Relaxed structures: Sr2BiI

Films of Sr2BiI with (11-20) faces were cut to different thicknesses. Each has the bulk's composition, and bare surfaces. Indices refer to the conventional cell of the ordered crystal (R-3m). The in-plane lattice was held at the bulk's, and all atoms relaxed.

The (11-20) surface of Sr2BiI (R-3m), 4.9 Å film, relaxed in HSE06 (VASP):
8
Lattice="8.4024 0.0247 0 -2.9106 8.0189 0 0 0 15.4285" pbc="T T F"
Bi -1.455 4.009 6.28
I 4.201 0.012 6.476
Sr 1.112 2.047 6.908
Sr 4.38 5.997 6.908
Sr 5.835 1.987 8.521
Sr -0.343 6.056 8.521
I 2.746 4.022 8.953
Bi 0 0 9.148

The (11-20) surface of Sr2BiI (R-3m), 4.9 Å film, relaxed in PBEsol (VASP):
8
Lattice="8.2187 0 0 -2.8702 7.9076 0 0 0 15.4285" pbc="T T F"
Bi -1.435 3.954 6.286
I 4.109 0 6.467
Sr 1.113 1.997 6.89
Sr 4.235 5.911 6.89
Sr 5.67 1.957 8.538
Sr -0.322 5.95 8.538
I 2.674 3.954 8.962
Bi 0 0 9.142

The (11-20) surface of Sr2BiI (R-3m), 4.9 Å film, relaxed in r2SCAN (VASP):
8
Lattice="8.3921 0.025 0 -2.9068 8.0083 0 0 0 15.4285" pbc="T T F"
Bi -1.453 4.004 6.3
I 4.196 0.012 6.468
Sr 1.124 2.043 6.892
Sr 4.361 5.99 6.892
Sr 5.815 1.986 8.536
Sr -0.329 6.047 8.536
I 2.743 4.017 8.961
Bi 0 0 9.129

The (11-20) surface of Sr2BiI (R-3m), 7.3 Å film, relaxed in HSE06 (VASP):
12
Lattice="8.4024 0.0247 0 -2.9106 8.0189 0 0 0 17.8569" pbc="T T F"
Bi -1.455 4.009 6.3
I 4.201 0.012 6.705
Sr 1.066 2.057 6.668
Sr 4.426 5.986 6.668
Bi 0 0 8.928
Sr 5.814 2.15 8.928
I 2.746 4.022 8.928
Sr -0.322 5.894 8.928
I 4.201 0.012 11.152
Sr 1.066 2.057 11.189
Sr 4.426 5.986 11.189
Bi -1.455 4.009 11.557

The (11-20) surface of Sr2BiI (R-3m), 7.3 Å film, relaxed in PBEsol (VASP):
12
Lattice="8.2187 0 0 -2.8702 7.9076 0 0 0 17.8569" pbc="T T F"
Bi -1.435 3.954 6.319
I 4.109 0 6.731
Sr 1.086 2.011 6.673
Sr 4.262 5.897 6.673
Bi 0 0 8.928
Sr 5.664 2.107 8.928
I 2.674 3.954 8.928
Sr -0.316 5.8 8.928
I 4.109 0 11.126
Sr 1.086 2.011 11.184
Sr 4.262 5.897 11.184
Bi -1.435 3.954 11.538

The (11-20) surface of Sr2BiI (R-3m), 7.3 Å film, relaxed in r2SCAN (VASP):
12
Lattice="8.3921 0.025 0 -2.9068 8.0083 0 0 0 17.8569" pbc="T T F"
Bi -1.453 4.004 6.31
I 4.196 0.012 6.703
Sr 1.083 2.048 6.659
Sr 4.402 5.985 6.659
Bi 0 0 8.928
Sr 5.805 2.146 8.928
I 2.743 4.017 8.928
Sr -0.319 5.887 8.928
I 4.196 0.012 11.154
Sr 1.083 2.048 11.198
Sr 4.402 5.985 11.198
Bi -1.453 4.004 11.547

The (11-20) surface of Sr2BiI (R-3m), 9.7 Å film, relaxed in HSE06 (VASP):
16
Lattice="8.4024 0.0247 0 -2.9106 8.0189 0 0 0 20.2854" pbc="T T F"
Bi -1.455 4.009 6.2
I 4.201 0.012 6.704
Sr 1.095 2.069 6.753
Sr 4.397 5.974 6.753
Sr 5.853 2.155 8.72
Sr -0.362 5.888 8.72
I 2.746 4.022 8.947
Bi 0 0 8.966
I 4.201 0.012 11.338
Bi -1.455 4.009 11.319
Sr 1.094 1.879 11.565
Sr 4.398 6.165 11.565
Sr 5.852 1.965 13.533
Sr -0.36 6.079 13.533
I 2.746 4.022 13.581
Bi 0 0 14.085

The (11-20) surface of Sr2BiI (R-3m), 9.7 Å film, relaxed in PBEsol (VASP):
16
Lattice="8.2187 0 0 -2.8702 7.9076 0 0 0 20.2854" pbc="T T F"
Bi -1.435 3.954 6.253
I 4.109 0 6.713
Sr 1.113 2.031 6.781
Sr 4.235 5.876 6.781
Sr 5.69 2.1 8.751
Sr -0.342 5.807 8.751
Bi 0 0 8.978
I 2.674 3.954 9.028
I 4.109 0 11.258
Bi -1.435 3.954 11.307
Sr 1.093 1.854 11.534
Sr 4.255 6.054 11.534
Sr 5.67 1.922 13.505
Sr -0.322 5.985 13.505
I 2.674 3.954 13.572
Bi 0 0 14.032

The (11-20) surface of Sr2BiI (R-3m), 9.7 Å film, relaxed in r2SCAN (VASP):
16
Lattice="8.3921 0.025 0 -2.9068 8.0083 0 0 0 20.2854" pbc="T T F"
Bi -1.453 4.004 6.224
I 4.196 0.012 6.7
Sr 1.113 2.064 6.743
Sr 4.373 5.97 6.743
Sr 5.839 2.149 8.736
Sr -0.354 5.884 8.736
Bi 0 0 8.955
I 2.743 4.017 8.977
I 4.196 0.012 11.309
Bi -1.453 4.004 11.33
Sr 1.099 1.88 11.549
Sr 4.386 6.153 11.549
Sr 5.826 1.966 13.542
Sr -0.341 6.068 13.542
I 2.743 4.017 13.585
Bi 0 0 14.062
